Relaxed structures from a DFT study of Cu(acac)2 adsorbed on Al-terminated θ-CuAl2(001)

They can include metastable forms and reference structures, such as a clean host or a free molecule. Learned potentials proposed many of the starting structures, and made any amorphous part.

A slab (Al80C10Cu31H14O4), relaxed in rev-vdW-DF2 with the first 60 atoms held:
139
Lattice="13.5152 0 0 0 13.5152 0 0 0 25" pbc="T T F"
Al 2.275 0.068 6
Al 5.474 0.428 6
Al 13.447 2.275 6
Al 3.131 2.635 6
Al 7.681 2.771 6
Al 10.88 3.131 6
Al 5.338 4.978 6
Al 8.537 5.338 6
Al 13.087 5.474 6
Al 2.771 5.834 6
Al 10.744 7.681 6
Al 0.428 8.041 6
Al 4.978 8.177 6
Al 8.177 8.537 6
Al 2.635 10.384 6
Al 5.834 10.744 6
Al 10.384 10.88 6
Al 0.068 11.24 6
Al 8.041 13.087 6
Al 11.24 13.447 6
Cu 0 0 7.218
Cu 9.461 1.352 7.218
Cu 5.406 2.703 7.218
Cu 1.352 4.055 7.218
Cu 10.812 5.406 7.218
Cu 6.758 6.758 7.218
Cu 2.703 8.109 7.218
Cu 12.164 9.461 7.218
Cu 8.109 10.812 7.218
Cu 4.055 12.164 7.218
Al 3.987 0.924 8.435
Al 7.186 1.284 8.435
Al 11.736 1.419 8.435
Al 1.419 1.779 8.435
Al 9.393 3.627 8.435
Al 12.591 3.987 8.435
Al 3.627 4.122 8.435
Al 6.826 4.482 8.435
Al 1.284 6.33 8.435
Al 4.482 6.69 8.435
Al 9.033 6.826 8.435
Al 12.232 7.186 8.435
Al 6.69 9.033 8.435
Al 9.889 9.393 8.435
Al 0.924 9.529 8.435
Al 4.122 9.889 8.435
Al 12.096 11.736 8.435
Al 1.779 12.096 8.435
Al 6.33 12.232 8.435
Al 9.529 12.591 8.435
Cu 0 0 9.653
Cu 9.461 1.352 9.653
Cu 5.406 2.703 9.653
Cu 1.352 4.055 9.653
Cu 10.812 5.406 9.653
Cu 6.758 6.758 9.653
Cu 2.703 8.109 9.653
Cu 12.164 9.461 9.653
Cu 8.109 10.812 9.653
Cu 4.055 12.164 9.653
Al 2.274 0.085 10.808
Al 5.52 0.417 10.78
Al 13.401 2.286 10.78
Al 3.13 2.618 10.808
Al 7.686 2.764 10.848
Al 5.344 4.979 10.823
Al 8.528 5.294 10.781
Al 13.09 5.468 10.818
Al 2.803 5.826 10.8
Al 10.726 7.683 10.809
Al 0.419 8.011 10.801
Al 4.986 8.207 10.801
Al 8.195 8.535 10.809
Al 2.602 10.393 10.799
Al 5.83 10.75 10.817
Al 10.393 10.924 10.78
Al 0.061 11.239 10.824
Al 11.235 13.455 10.849
Al 10.865 3.132 10.871
Al 8.056 13.086 10.871
Cu 9.46 1.351 12.116
Cu 5.42 2.714 12.123
Cu 1.374 4.051 12.106
Cu 10.823 5.395 12.139
Cu 6.758 6.761 12.111
Cu 2.703 8.109 12.114
Cu 12.162 9.457 12.111
Cu 8.097 10.823 12.138
Cu 4.031 12.167 12.106
Cu 13.498 13.505 12.124
Al 12.61 3.858 13.021
Al 6.979 4.468 13.027
Al 11.938 11.751 13.027
Al 6.309 12.358 13.02
Al 3.956 0.937 13.068
Al 1.446 1.767 13.07
Al 3.646 4.168 13.082
Al 1.259 6.33 13.076
Al 4.474 6.655 13.073
Al 9.039 6.859 13.068
Al 12.297 7.178 13.066
Al 6.622 9.04 13.065
Al 9.882 9.36 13.068
Al 0.932 9.563 13.073
Al 4.145 9.889 13.076
Al 1.758 12.05 13.082
Al 11.801 1.335 13.306
Al 7.116 1.366 13.3
Al 9.481 3.712 13.364
Al 9.436 12.504 13.367
Cu 9.456 1.349 14.469
O 7.246 1.65 15.144
O 11.669 1.053 15.15
O 9.917 3.342 15.174
O 8.994 12.873 15.178
H 10.804 5.83 15.538
H 8.102 10.385 15.523
C 10.818 3.76 16.042
C 8.081 12.454 16.034
C 6.805 1.092 16.243
C 12.095 1.609 16.256
H 0.436 0.577 16.439
H 4.943 2.117 16.4
C 10.701 5.196 16.438
C 8.19 11.017 16.427
C 11.759 2.913 16.637
C 7.135 13.301 16.623
H 9.695 5.393 16.844
H 9.19 10.817 16.849
C 13.052 0.778 17.05
C 5.834 1.918 17.024
H 7.417 10.72 17.145
H 11.462 5.491 17.17
H 6.279 2.899 17.253
H 12.6 13.313 17.27
H 12.303 3.324 17.489
H 6.581 12.887 17.466
H 13.351 1.261 17.987
H 5.521 1.431 17.956

A slab (Al80C10Cu31H14O4), relaxed in rev-vdW-DF2 with the first 60 atoms held:
139
Lattice="13.5152 0 0 0 13.5152 0 0 0 25" pbc="T T F"
Al 2.275 0.068 6
Al 5.474 0.428 6
Al 13.447 2.275 6
Al 3.131 2.635 6
Al 7.681 2.771 6
Al 10.88 3.131 6
Al 5.338 4.978 6
Al 8.537 5.338 6
Al 13.087 5.474 6
Al 2.771 5.834 6
Al 10.744 7.681 6
Al 0.428 8.041 6
Al 4.978 8.177 6
Al 8.177 8.537 6
Al 2.635 10.384 6
Al 5.834 10.744 6
Al 10.384 10.88 6
Al 0.068 11.24 6
Al 8.041 13.087 6
Al 11.24 13.447 6
Cu 0 0 7.218
Cu 9.461 1.352 7.218
Cu 5.406 2.703 7.218
Cu 1.352 4.055 7.218
Cu 10.812 5.406 7.218
Cu 6.758 6.758 7.218
Cu 2.703 8.109 7.218
Cu 12.164 9.461 7.218
Cu 8.109 10.812 7.218
Cu 4.055 12.164 7.218
Al 3.987 0.924 8.435
Al 7.186 1.284 8.435
Al 11.736 1.419 8.435
Al 1.419 1.779 8.435
Al 9.393 3.627 8.435
Al 12.591 3.987 8.435
Al 3.627 4.122 8.435
Al 6.826 4.482 8.435
Al 1.284 6.33 8.435
Al 4.482 6.69 8.435
Al 9.033 6.826 8.435
Al 12.232 7.186 8.435
Al 6.69 9.033 8.435
Al 9.889 9.393 8.435
Al 0.924 9.529 8.435
Al 4.122 9.889 8.435
Al 12.096 11.736 8.435
Al 1.779 12.096 8.435
Al 6.33 12.232 8.435
Al 9.529 12.591 8.435
Cu 0 0 9.653
Cu 9.461 1.352 9.653
Cu 5.406 2.703 9.653
Cu 1.352 4.055 9.653
Cu 10.812 5.406 9.653
Cu 6.758 6.758 9.653
Cu 2.703 8.109 9.653
Cu 12.164 9.461 9.653
Cu 8.109 10.812 9.653
Cu 4.055 12.164 9.653
Al 2.288 0.091 10.811
Al 5.48 0.412 10.816
Al 13.425 2.299 10.807
Al 3.12 2.648 10.811
Al 7.673 2.786 10.807
Al 10.887 3.132 10.817
Al 8.513 5.312 10.762
Al 13.072 5.522 10.781
Al 2.784 5.842 10.849
Al 10.701 7.705 10.832
Al 0.416 8.043 10.799
Al 4.979 8.155 10.849
Al 5.844 10.692 10.778
Al 10.404 10.903 10.754
Al 0.128 11.222 10.775
Al 8.012 13.097 10.795
Al 11.248 13.446 10.807
Al 5.334 4.974 10.878
Al 8.189 8.551 10.925
Al 2.672 10.365 10.873
Cu 0.027 0.046 12.117
Cu 9.464 1.385 12.123
Cu 5.383 2.678 12.123
Cu 1.301 4.123 12.121
Cu 10.788 5.4 12.07
Cu 12.166 9.45 12.106
Cu 8.159 10.834 12.094
Cu 4.065 12.131 12.131
Cu 6.739 6.768 12.151
Cu 2.712 8.106 12.18
Al 9.262 3.682 13.037
Al 3.587 4.197 13.033
Al 4.465 9.807 13.049
Al 9.604 12.674 13.049
Al 3.906 0.908 13.071
Al 7.159 1.188 13.069
Al 11.774 1.534 13.078
Al 1.462 1.837 13.083
Al 12.566 4.043 13.116
Al 0.918 6.47 13.059
Al 0.925 9.565 13.104
Al 12.189 11.794 13.059
Al 1.766 12.047 13.076
Al 6.337 12.196 13.106
Al 9.007 6.591 13.201
Al 4.433 6.701 13.28
Al 11.796 7.299 13.348
Al 10.146 10.048 13.327
Al 6.727 4.305 13.356
Al 7.035 9.102 13.508
O 10.082 7.538 14.37
Cu 6.932 6.589 14.509
C 9.772 8.892 14.937
O 6.224 4.547 15.127
O 4.634 6.938 15.107
C 8.28 9.176 15.263
H 8.263 10.261 15.483
H 5.345 2.11 15.652
H 11.729 8.951 15.885
C 5.347 4.204 16.037
C 4.165 6.414 16.209
C 10.664 9.033 16.162
O 7.398 7.221 16.321
H 2.387 7.582 16.356
C 7.635 8.461 16.359
C 5.445 2.792 16.516
C 4.439 5.103 16.612
H 10.521 10.018 16.631
H 6.448 2.613 16.939
H 10.447 8.246 16.908
C 3.247 7.3 16.989
H 3.767 8.238 17.243
H 4.68 2.546 17.261
H 6.605 10.111 17.253
H 3.889 4.737 17.479
C 7.18 9.226 17.571
H 2.883 6.825 17.908
H 8.054 9.602 18.127
H 6.568 8.595 18.227

A slab (Al80C10Cu31H14O4), relaxed in rev-vdW-DF2 with the first 60 atoms held:
139
Lattice="13.5152 0 0 0 13.5152 0 0 0 25" pbc="T T F"
Al 2.275 0.068 6
Al 5.474 0.428 6
Al 13.447 2.275 6
Al 3.131 2.635 6
Al 7.681 2.771 6
Al 10.88 3.131 6
Al 5.338 4.978 6
Al 8.537 5.338 6
Al 13.087 5.474 6
Al 2.771 5.834 6
Al 10.744 7.681 6
Al 0.428 8.041 6
Al 4.978 8.177 6
Al 8.177 8.537 6
Al 2.635 10.384 6
Al 5.834 10.744 6
Al 10.384 10.88 6
Al 0.068 11.24 6
Al 8.041 13.087 6
Al 11.24 13.447 6
Cu 0 0 7.218
Cu 9.461 1.352 7.218
Cu 5.406 2.703 7.218
Cu 1.352 4.055 7.218
Cu 10.812 5.406 7.218
Cu 6.758 6.758 7.218
Cu 2.703 8.109 7.218
Cu 12.164 9.461 7.218
Cu 8.109 10.812 7.218
Cu 4.055 12.164 7.218
Al 3.987 0.924 8.435
Al 7.186 1.284 8.435
Al 11.736 1.419 8.435
Al 1.419 1.779 8.435
Al 9.393 3.627 8.435
Al 12.591 3.987 8.435
Al 3.627 4.122 8.435
Al 6.826 4.482 8.435
Al 1.284 6.33 8.435
Al 4.482 6.69 8.435
Al 9.033 6.826 8.435
Al 12.232 7.186 8.435
Al 6.69 9.033 8.435
Al 9.889 9.393 8.435
Al 0.924 9.529 8.435
Al 4.122 9.889 8.435
Al 12.096 11.736 8.435
Al 1.779 12.096 8.435
Al 6.33 12.232 8.435
Al 9.529 12.591 8.435
Cu 0 0 9.653
Cu 9.461 1.352 9.653
Cu 5.406 2.703 9.653
Cu 1.352 4.055 9.653
Cu 10.812 5.406 9.653
Cu 6.758 6.758 9.653
Cu 2.703 8.109 9.653
Cu 12.164 9.461 9.653
Cu 8.109 10.812 9.653
Cu 4.055 12.164 9.653
Al 10.405 10.942 10.743
Al 2.276 0.074 10.82
Al 5.478 0.417 10.823
Al 13.413 2.293 10.798
Al 3.117 2.621 10.822
Al 7.7 2.802 10.806
Al 10.88 3.143 10.834
Al 5.305 4.998 10.795
Al 8.555 5.37 10.842
Al 2.771 5.84 10.803
Al 0.418 7.995 10.786
Al 5.003 8.214 10.789
Al 2.642 10.391 10.839
Al 5.839 10.729 10.807
Al 0.092 11.229 10.802
Al 8.015 13.087 10.818
Al 11.246 13.467 10.838
Al 13.083 5.468 10.893
Al 10.715 7.687 10.852
Al 8.159 8.528 10.885
Cu 13.502 -0.001 12.123
Cu 9.452 1.336 12.132
Cu 5.386 2.691 12.12
Cu 1.344 4.059 12.135
Cu 6.742 6.768 12.087
Cu 2.736 8.15 12.093
Cu 12.161 9.43 12.108
Cu 8.089 10.787 12.12
Cu 4.044 12.15 12.13
Cu 10.838 5.471 12.159
Al 6.851 4.429 13.022
Al 9.904 9.407 12.977
Al 3.926 0.923 13.094
Al 7.152 1.211 13.079
Al 11.764 1.543 13.062
Al 1.441 1.766 13.071
Al 3.655 4.228 13.062
Al 1.308 6.391 13.055
Al 4.484 6.723 13.093
Al 0.933 9.537 13.076
Al 4.315 9.84 13.057
Al 12.071 11.719 13.09
Al 1.741 12.033 13.085
Al 6.322 12.225 13.115
Al 9.584 12.541 13.069
Al 9.369 3.568 13.174
Al 12.667 3.997 13.322
Al 12.326 7.243 13.287
Al 8.791 6.536 13.421
Al 6.789 8.974 13.403
O 9.331 8.169 14.193
Cu 10.591 5.267 14.55
C 8.039 8.377 14.974
O 12.622 4.646 15.066
O 12.093 7.487 15.082
H 6.581 6.832 15.54
C 7.66 7.005 15.469
H 1.523 3.663 15.629
H 8.631 10.356 15.668
C 13.435 5.002 16.04
C 8.444 6.034 16.107
O 9.751 6.007 16.135
C 8.321 9.38 16.078
H 8.115 3.919 16.296
C 12.608 7.361 16.256
C 0.886 3.954 16.484
H 6.661 4.899 16.683
C 13.344 6.236 16.677
H 7.406 9.539 16.669
H 12.794 9.45 16.658
H 0.34 3.047 16.791
C 7.756 4.856 16.754
H 9.11 9.007 16.754
C 12.429 8.539 17.16
H 1.527 4.298 17.305
H 11.351 8.683 17.336
H 0.389 6.343 17.606
H 8.05 4.828 17.815
H 12.938 8.415 18.123

A slab (Al80C10Cu31H14O4), relaxed in rev-vdW-DF2 with the first 60 atoms held:
139
Lattice="13.5152 0 0 0 13.5152 0 0 0 25" pbc="T T F"
Al 2.275 0.068 6
Al 5.474 0.428 6
Al 13.447 2.275 6
Al 3.131 2.635 6
Al 7.681 2.771 6
Al 10.88 3.131 6
Al 5.338 4.978 6
Al 8.537 5.338 6
Al 13.087 5.474 6
Al 2.771 5.834 6
Al 10.744 7.681 6
Al 0.428 8.041 6
Al 4.978 8.177 6
Al 8.177 8.537 6
Al 2.635 10.384 6
Al 5.834 10.744 6
Al 10.384 10.88 6
Al 0.068 11.24 6
Al 8.041 13.087 6
Al 11.24 13.447 6
Cu 0 0 7.218
Cu 9.461 1.352 7.218
Cu 5.406 2.703 7.218
Cu 1.352 4.055 7.218
Cu 10.812 5.406 7.218
Cu 6.758 6.758 7.218
Cu 2.703 8.109 7.218
Cu 12.164 9.461 7.218
Cu 8.109 10.812 7.218
Cu 4.055 12.164 7.218
Al 3.987 0.924 8.435
Al 7.186 1.284 8.435
Al 11.736 1.419 8.435
Al 1.419 1.779 8.435
Al 9.393 3.627 8.435
Al 12.591 3.987 8.435
Al 3.627 4.122 8.435
Al 6.826 4.482 8.435
Al 1.284 6.33 8.435
Al 4.482 6.69 8.435
Al 9.033 6.826 8.435
Al 12.232 7.186 8.435
Al 6.69 9.033 8.435
Al 9.889 9.393 8.435
Al 0.924 9.529 8.435
Al 4.122 9.889 8.435
Al 12.096 11.736 8.435
Al 1.779 12.096 8.435
Al 6.33 12.232 8.435
Al 9.529 12.591 8.435
Cu 0 0 9.653
Cu 9.461 1.352 9.653
Cu 5.406 2.703 9.653
Cu 1.352 4.055 9.653
Cu 10.812 5.406 9.653
Cu 6.758 6.758 9.653
Cu 2.703 8.109 9.653
Cu 12.164 9.461 9.653
Cu 8.109 10.812 9.653
Cu 4.055 12.164 9.653
Al 7.963 13.112 10.718
Al 5.449 0.439 10.822
Al 3.114 2.59 10.78
Al 7.704 2.819 10.79
Al 10.93 3.134 10.786
Al 5.337 4.99 10.818
Al 13.094 5.505 10.792
Al 2.789 5.822 10.819
Al 10.72 7.718 10.793
Al 0.418 8.039 10.816
Al 4.987 8.184 10.823
Al 8.194 8.545 10.806
Al 2.587 10.411 10.786
Al 5.829 10.717 10.814
Al 0.029 11.249 10.849
Al 11.231 13.398 10.813
Al 2.258 0.048 10.912
Al 13.479 2.264 10.874
Al 8.542 5.369 10.852
Al 10.392 10.85 10.898
Cu 9.469 1.374 12.089
Cu 5.442 2.725 12.099
Cu 1.352 4.047 12.132
Cu 10.789 5.451 12.105
Cu 6.781 6.766 12.137
Cu 2.713 8.084 12.117
Cu 12.165 9.469 12.101
Cu 8.137 10.783 12.122
Cu 4.053 12.168 12.142
Cu 0.008 13.491 12.185
Al 9.455 12.648 12.943
Al 3.925 1.024 13.03
Al 1.015 9.626 13.019
Al 7.187 1.252 13.062
Al 11.696 1.603 13.072
Al 9.398 3.65 13.092
Al 3.647 4.133 13.075
Al 12.579 4.08 13.105
Al 6.907 4.468 13.085
Al 1.187 6.355 13.068
Al 4.486 6.627 13.089
Al 9.105 7.075 13.058
Al 12.21 7.212 13.101
Al 6.673 9.042 13.113
Al 4.169 9.865 13.066
Al 6.374 12.277 13.056
Al 1.424 1.86 13.323
Al 1.873 12.108 13.369
Al 9.991 9.547 13.458
Al 12.396 11.529 13.461
O 10.695 12.143 14.144
Cu 13.111 0.222 14.544
C 10.569 10.881 14.975
O 2.032 12.738 15.073
O 1.066 1.899 15.151
C 12.007 10.654 15.425
H 12.271 9.6 15.574
H 4.551 12.001 15.607
H 8.577 11.365 15.708
C 2.817 13.161 16.017
C 9.588 11.16 16.1
O 12.675 12.83 16.236
C 1.758 1.908 16.263
C 12.744 11.549 16.264
H 1.806 4.025 16.524
C 3.89 12.22 16.466
C 2.641 0.892 16.638
H 0.93 10.282 16.626
H 9.915 12.024 16.705
H 9.521 10.276 16.753
H 3.444 11.258 16.767
C 1.56 3.124 17.111
C 0.253 10.94 17.196
H 4.49 12.625 17.288
H 0.495 3.206 17.383
H 3.248 1.079 17.524
H 0.834 11.728 17.689
H 2.167 3.103 18.024
H 13.272 10.313 17.954
